Relaxed surfaces of Sc4As3S (Cmmm)

Miller indices refer to the conventional cell with roughly a = 7.7 Å, b = 10.8 Å, c = 3.8 Å. A slab's termination, or an adsorbate's site, needn't be the most stable one. Unless it was free, the lattice is the bulk crystal's, which may come from another functional.

A (010) slab (6 As, 2 S and 8 Sc atoms), relaxed in RPBE with the first 8 atoms held:
16
Lattice="3.8696 0 0 0 7.7537 0 0 0 23.1083" pbc="T T F"
As 1.935 3.877 6.005
S 1.935 0 6.141
Sc 0 1.961 6.334
Sc 0 5.793 6.334
Sc 1.935 0 8.931
As 0 1.938 8.935
Sc 1.935 3.877 8.939
As 0 5.815 8.935
As 1.935 0 11.628
S 1.935 3.877 11.624
Sc 0 1.935 11.688
Sc 0 5.819 11.688
Sc 1.935 3.877 14.202
Sc 1.935 0 14.267
As 0 1.955 14.5
As 0 5.799 14.5

A (010) slab (6 As, 2 S and 8 Sc atoms), relaxed in RPBE with the first 8 atoms held:
16
Lattice="3.8696 0 0 0 7.7537 0 0 0 23.1083" pbc="T T F"
As 0 1.954 6.097
As 0 5.8 6.097
Sc 1.935 0 6.309
Sc 1.935 3.877 6.373
As 1.935 0 8.939
Sc 0 1.935 8.939
S 1.935 3.877 8.939
Sc 0 5.818 8.939
As 0 1.943 11.647
As 0 5.811 11.647
Sc 1.935 0 11.688
Sc 1.935 3.877 11.692
Sc 0 1.961 14.253
Sc 0 5.792 14.253
S 1.935 0 14.454
As 1.935 3.877 14.601

A (010) slab with N added as an adsorbate (12 As, 1 N, 4 S and 16 Sc atoms), relaxed in RPBE with the first 16 atoms held:
33
Lattice="7.7392 0 0 0 7.7537 0 0 0 23.1083" pbc="T T F"
As 0 1.954 6.097
As 3.87 1.954 6.097
As 0 5.8 6.097
As 3.87 5.8 6.097
Sc 1.935 0 6.309
Sc 5.804 0 6.309
Sc 1.935 3.877 6.373
Sc 5.804 3.877 6.373
As 1.935 0 8.939
As 5.804 0 8.939
Sc 0 1.935 8.939
Sc 3.87 1.935 8.939
S 1.935 3.877 8.939
S 5.804 3.877 8.939
Sc 0 5.818 8.939
Sc 3.87 5.818 8.939
As 3.89 5.799 11.625
As 7.719 5.799 11.625
Sc 5.804 0.027 11.681
As 0.016 1.943 11.699
As 3.854 1.943 11.699
Sc 5.805 3.847 11.708
Sc 1.935 3.876 11.669
Sc 1.935 7.731 11.68
Sc 4.009 5.843 14.235
Sc 7.599 5.844 14.235
S 1.935 7.502 14.312
Sc 0.193 1.974 14.424
Sc 3.679 1.973 14.424
S 5.804 0.012 14.48
As 5.805 3.841 14.63
As 1.934 4.186 14.632
N 1.937 2.429 15.349

A (010) slab with N added as an adsorbate (12 As, 1 N, 4 S and 16 Sc atoms), relaxed in RPBE with the first 16 atoms held:
33
Lattice="7.7392 0 0 0 7.7537 0 0 0 23.1083" pbc="T T F"
As 1.935 3.877 6.005
As 5.804 3.877 6.005
S 1.935 0 6.141
S 5.804 0 6.141
Sc 0 1.961 6.334
Sc 3.87 1.961 6.334
Sc 0 5.793 6.334
Sc 3.87 5.793 6.334
Sc 1.935 0 8.931
Sc 5.804 0 8.931
As 0 1.938 8.935
As 3.87 1.938 8.935
Sc 1.935 3.877 8.939
Sc 5.804 3.877 8.939
As 0 5.815 8.935
As 3.87 5.815 8.935
S 1.969 3.862 11.591
S 5.77 3.862 11.591
As 1.909 0 11.673
As 5.83 0 11.673
Sc 0 1.945 11.679
Sc 3.87 1.886 11.711
Sc 0 5.783 11.697
Sc 3.87 5.848 11.693
Sc 2.087 3.898 14.176
Sc 5.652 3.898 14.176
As 0 5.555 14.363
Sc 1.771 7.741 14.426
Sc 5.968 7.741 14.426
As 3.87 1.889 14.498
As 3.87 5.849 14.523
As 0 2.226 14.582
N 0 0.476 15.33

A (201) slab (9 As, 3 S and 12 Sc atoms), relaxed in RPBE:
24
Lattice="7.7408 0 0 0.0113 7.7408 0 0 0 20.382" pbc="T T F"
As 6.783 2.892 7.29
As 2.902 6.778 7.29
As 6.787 6.777 7.315
S 2.894 2.889 7.479
Sc 0.957 0.955 7.635
Sc 4.84 0.961 7.57
Sc 0.968 4.839 7.57
Sc 4.849 4.842 7.576
S 0.967 0.966 10.191
As 4.838 0.966 10.191
Sc 2.908 2.904 10.205
Sc 6.778 2.899 10.191
As 0.973 4.836 10.191
As 4.843 4.836 10.191
Sc 2.909 6.773 10.191
Sc 6.779 6.769 10.177
Sc 0.978 0.976 12.747
Sc 4.835 0.97 12.812
Sc 0.977 4.834 12.812
Sc 4.838 4.831 12.806
S 6.793 6.783 12.903
As 2.9 2.895 13.067
As 6.785 2.894 13.092
As 2.904 6.78 13.092

A (201) slab with N added as an adsorbate (9 As, 1 N, 3 S and 12 Sc atoms), relaxed in RPBE with the first 16 atoms held:
25
Lattice="7.7408 0 0 0.0113 7.7408 0 0 0 20.382" pbc="T T F"
As 6.783 2.892 6.04
As 2.902 6.778 6.04
As 6.787 6.777 6.065
S 2.894 2.889 6.229
Sc 4.84 0.961 6.32
Sc 0.968 4.839 6.32
Sc 4.849 4.842 6.326
Sc 0.957 0.955 6.385
S 0.967 0.966 8.941
As 4.838 0.966 8.941
Sc 6.778 2.899 8.941
As 0.973 4.836 8.941
As 4.843 4.836 8.941
Sc 2.909 6.773 8.941
Sc 6.779 6.769 8.927
Sc 2.908 2.904 8.955
Sc 0.912 1.115 11.506
S 7.017 6.791 11.497
Sc 0.91 4.69 11.568
Sc 4.812 0.779 11.699
Sc 4.805 5.012 11.694
As 2.928 2.89 11.806
As 6.699 2.894 11.86
As 2.602 6.778 11.895
N 4.349 6.766 12.619

A (010) slab with H added as an adsorbate (12 As, 1 H, 4 S and 16 Sc atoms), relaxed in RPBE with the first 16 atoms held:
33
Lattice="7.7392 0 0 0 7.7537 0 0 0 23.1083" pbc="T T F"
As 0 1.954 6.097
As 3.87 1.954 6.097
As 0 5.8 6.097
As 3.87 5.8 6.097
Sc 1.935 0 6.309
Sc 5.804 0 6.309
Sc 1.935 3.877 6.373
Sc 5.804 3.877 6.373
As 1.935 0 8.939
As 5.804 0 8.939
Sc 0 1.935 8.939
Sc 3.87 1.935 8.939
S 1.935 3.877 8.939
S 5.804 3.877 8.939
Sc 0 5.818 8.939
Sc 3.87 5.818 8.939
As 3.87 1.939 11.626
As 3.87 5.8 11.649
As 0 1.938 11.655
Sc 1.922 3.881 11.703
Sc 5.817 3.881 11.703
As 0 5.805 11.692
Sc 1.923 7.733 11.697
Sc 5.816 7.733 11.697
Sc 3.87 1.927 14.237
Sc 0 1.944 14.281
Sc 3.87 5.775 14.27
S 1.98 0.019 14.398
S 5.759 0.019 14.398
Sc 0 5.809 14.542
As 1.955 3.838 14.577
As 5.784 3.838 14.577
H 0 6.213 16.337

A (010) slab with H added as an adsorbate (12 As, 1 H, 4 S and 16 Sc atoms), relaxed in RPBE with the first 16 atoms held:
33
Lattice="7.7392 0 0 0 7.7537 0 0 0 23.1083" pbc="T T F"
As 0 1.954 6.097
As 3.87 1.954 6.097
As 0 5.8 6.097
As 3.87 5.8 6.097
Sc 1.935 0 6.309
Sc 5.804 0 6.309
Sc 1.935 3.877 6.373
Sc 5.804 3.877 6.373
As 1.935 0 8.939
As 5.804 0 8.939
Sc 0 1.935 8.939
Sc 3.87 1.935 8.939
S 1.935 3.877 8.939
S 5.804 3.877 8.939
Sc 0 5.818 8.939
Sc 3.87 5.818 8.939
As 3.87 1.97 11.616
As 3.87 5.784 11.616
Sc 1.941 0 11.671
Sc 5.799 0 11.671
As 0 1.93 11.722
Sc 1.908 3.877 11.728
Sc 5.831 3.877 11.728
As 0 5.823 11.722
Sc 3.87 2.026 14.227
Sc 3.87 5.728 14.227
S 2.14 0 14.28
S 5.6 0 14.28
Sc 0 1.714 14.452
Sc 0 6.04 14.452
As 1.872 3.877 14.621
As 5.867 3.877 14.621
H 0 0 15.675

A (010) slab with OH added as an adsorbate (12 As, 1 H, 1 O, 4 S and 16 Sc atoms), relaxed in RPBE with the first 16 atoms held:
34
Lattice="7.7392 0 0 0 7.7537 0 0 0 23.1083" pbc="T T F"
As 0 1.954 6.097
As 3.87 1.954 6.097
As 0 5.8 6.097
As 3.87 5.8 6.097
Sc 1.935 0 6.309
Sc 5.804 0 6.309
Sc 1.935 3.877 6.373
Sc 5.804 3.877 6.373
As 1.935 0 8.939
As 5.804 0 8.939
Sc 0 1.935 8.939
Sc 3.87 1.935 8.939
S 1.935 3.877 8.939
S 5.804 3.877 8.939
Sc 0 5.818 8.939
Sc 3.87 5.818 8.939
As 3.87 1.947 11.645
As 0 5.811 11.647
As 3.87 5.809 11.623
Sc 1.919 0.019 11.69
Sc 5.821 0.019 11.69
As 0 1.943 11.724
Sc 1.916 3.861 11.701
Sc 5.824 3.861 11.701
Sc 3.87 5.807 14.231
Sc 3.87 1.971 14.256
Sc 0.001 5.797 14.259
S 1.982 7.719 14.402
S 5.758 7.72 14.402
As 1.96 3.911 14.568
As 5.78 3.911 14.568
Sc 0.001 1.926 14.751
O 0.001 1.715 16.626
H 0.007 2.182 17.47

A (010) slab with OH added as an adsorbate (12 As, 1 H, 1 O, 4 S and 16 Sc atoms), relaxed in RPBE with the first 16 atoms held:
34
Lattice="7.7392 0 0 0 7.7537 0 0 0 23.1083" pbc="T T F"
As 0 1.954 6.097
As 3.87 1.954 6.097
As 0 5.8 6.097
As 3.87 5.8 6.097
Sc 1.935 0 6.309
Sc 5.804 0 6.309
Sc 1.935 3.877 6.373
Sc 5.804 3.877 6.373
As 1.935 0 8.939
As 5.804 0 8.939
Sc 0 1.935 8.939
Sc 3.87 1.935 8.939
S 1.935 3.877 8.939
S 5.804 3.877 8.939
Sc 0 5.818 8.939
Sc 3.87 5.818 8.939
As 3.87 1.972 11.611
As 3.87 5.782 11.611
Sc 1.931 0 11.659
Sc 5.803 0 11.665
As 7.738 1.933 11.743
Sc 1.904 3.877 11.73
Sc 5.838 3.877 11.738
As 7.738 5.821 11.743
S 2.155 0 14.242
Sc 3.866 2.037 14.221
Sc 3.866 5.716 14.221
S 5.55 0 14.255
Sc 0.018 1.703 14.529
Sc 0.018 6.05 14.529
As 1.866 3.877 14.639
As 5.877 3.877 14.652
O 0.039 0 15.989
H 6.959 0 16.515

A (010) slab (12 As, 4 S and 16 Sc atoms), relaxed in RPBE with the first 16 atoms held:
32
Lattice="7.7392 0 0 0 7.7537 0 0 0 23.1083" pbc="T T F"
As 0 1.954 6.097
As 3.87 1.954 6.097
As 0 5.8 6.097
As 3.87 5.8 6.097
Sc 1.935 0 6.309
Sc 5.804 0 6.309
Sc 1.935 3.877 6.373
Sc 5.804 3.877 6.373
As 1.935 0 8.939
As 5.804 0 8.939
Sc 0 1.935 8.939
Sc 3.87 1.935 8.939
S 1.935 3.877 8.939
S 5.804 3.877 8.939
Sc 0 5.818 8.939
Sc 3.87 5.818 8.939
As 0 1.935 11.641
As 3.87 1.935 11.643
As 0 5.802 11.643
As 3.87 5.802 11.642
Sc 1.937 3.87 11.691
Sc 5.803 3.87 11.691
Sc 1.936 7.743 11.686
Sc 5.803 7.743 11.686
Sc 0.001 1.945 14.242
Sc 3.87 1.945 14.248
Sc 0.001 5.778 14.248
Sc 3.87 5.779 14.248
S 1.937 7.737 14.448
S 5.803 7.737 14.448
As 1.936 3.862 14.597
As 5.804 3.862 14.597

A (201) slab with H added as an adsorbate (9 As, 1 H, 3 S and 12 Sc atoms), relaxed in RPBE with the first 16 atoms held:
25
Lattice="7.7408 0 0 0.0113 7.7408 0 0 0 20.382" pbc="T T F"
As 6.783 2.892 6.04
As 2.902 6.778 6.04
As 6.787 6.777 6.065
S 2.894 2.889 6.229
Sc 4.84 0.961 6.32
Sc 0.968 4.839 6.32
Sc 4.849 4.842 6.326
Sc 0.957 0.955 6.385
S 0.967 0.966 8.941
As 4.838 0.966 8.941
Sc 6.778 2.899 8.941
As 0.973 4.836 8.941
As 4.843 4.836 8.941
Sc 2.909 6.773 8.941
Sc 6.779 6.769 8.927
Sc 2.908 2.904 8.955
Sc 4.835 0.979 11.582
Sc 0.987 4.833 11.582
Sc 4.849 4.84 11.568
S 6.77 6.756 11.602
As 2.925 2.919 11.783
As 6.765 2.925 11.787
As 2.938 6.759 11.788
Sc 0.96 0.956 11.865
H 0.793 0.79 13.677

A (201) slab with H added as an adsorbate (9 As, 1 H, 3 S and 12 Sc atoms), relaxed in RPBE with the first 16 atoms held:
25
Lattice="7.7408 0 0 0.0113 7.7408 0 0 0 20.382" pbc="T T F"
As 6.783 2.892 6.04
As 2.902 6.778 6.04
As 6.787 6.777 6.065
S 2.894 2.889 6.229
Sc 4.84 0.961 6.32
Sc 0.968 4.839 6.32
Sc 4.849 4.842 6.326
Sc 0.957 0.955 6.385
S 0.967 0.966 8.941
As 4.838 0.966 8.941
Sc 6.778 2.899 8.941
As 0.973 4.836 8.941
As 4.843 4.836 8.941
Sc 2.909 6.773 8.941
Sc 6.779 6.769 8.927
Sc 2.908 2.904 8.955
Sc 0.967 0.967 11.475
Sc 0.975 4.843 11.544
Sc 4.901 0.884 11.555
Sc 4.903 4.923 11.552
S 6.837 6.78 11.669
As 3.055 2.898 11.798
As 6.774 2.896 11.852
As 2.907 6.783 11.865
H 1.622 2.859 12.594

A (201) slab with OH added as an adsorbate (9 As, 1 H, 1 O, 3 S and 12 Sc atoms), relaxed in RPBE with the first 16 atoms held:
26
Lattice="7.7408 0 0 0.0113 7.7408 0 0 0 20.382" pbc="T T F"
As 6.783 2.892 6.04
As 2.902 6.778 6.04
As 6.787 6.777 6.065
S 2.894 2.889 6.229
Sc 4.84 0.961 6.32
Sc 0.968 4.839 6.32
Sc 4.849 4.842 6.326
Sc 0.957 0.955 6.385
S 0.967 0.966 8.941
As 4.838 0.966 8.941
Sc 6.778 2.899 8.941
As 0.973 4.836 8.941
As 4.843 4.836 8.941
Sc 2.909 6.773 8.941
Sc 6.779 6.769 8.927
Sc 2.908 2.904 8.955
Sc 4.833 0.975 11.572
Sc 0.984 4.831 11.571
Sc 4.841 4.833 11.572
S 6.771 6.76 11.621
As 2.916 2.911 11.795
As 6.76 2.924 11.789
As 2.935 6.754 11.785
Sc 0.951 0.952 12.203
O 0.843 0.847 14.072
H 0.89 1.319 14.911

A (201) slab (9 As, 3 S and 12 Sc atoms), relaxed in RPBE with the first 16 atoms held:
24
Lattice="7.7408 0 0 0.0113 7.7408 0 0 0 20.382" pbc="T T F"
As 6.783 2.892 6.04
As 2.902 6.778 6.04
As 6.787 6.777 6.065
S 2.894 2.889 6.229
Sc 4.84 0.961 6.32
Sc 0.968 4.839 6.32
Sc 4.849 4.842 6.326
Sc 0.957 0.955 6.385
S 0.967 0.966 8.941
As 4.838 0.966 8.941
Sc 6.778 2.899 8.941
As 0.973 4.836 8.941
As 4.843 4.836 8.941
Sc 2.909 6.773 8.941
Sc 6.779 6.769 8.927
Sc 2.908 2.904 8.955
Sc 0.973 0.973 11.499
Sc 4.83 0.964 11.563
Sc 0.973 4.829 11.562
Sc 4.832 4.825 11.556
S 6.788 6.776 11.651
As 2.894 2.89 11.815
As 6.78 2.888 11.841
As 2.899 6.774 11.837
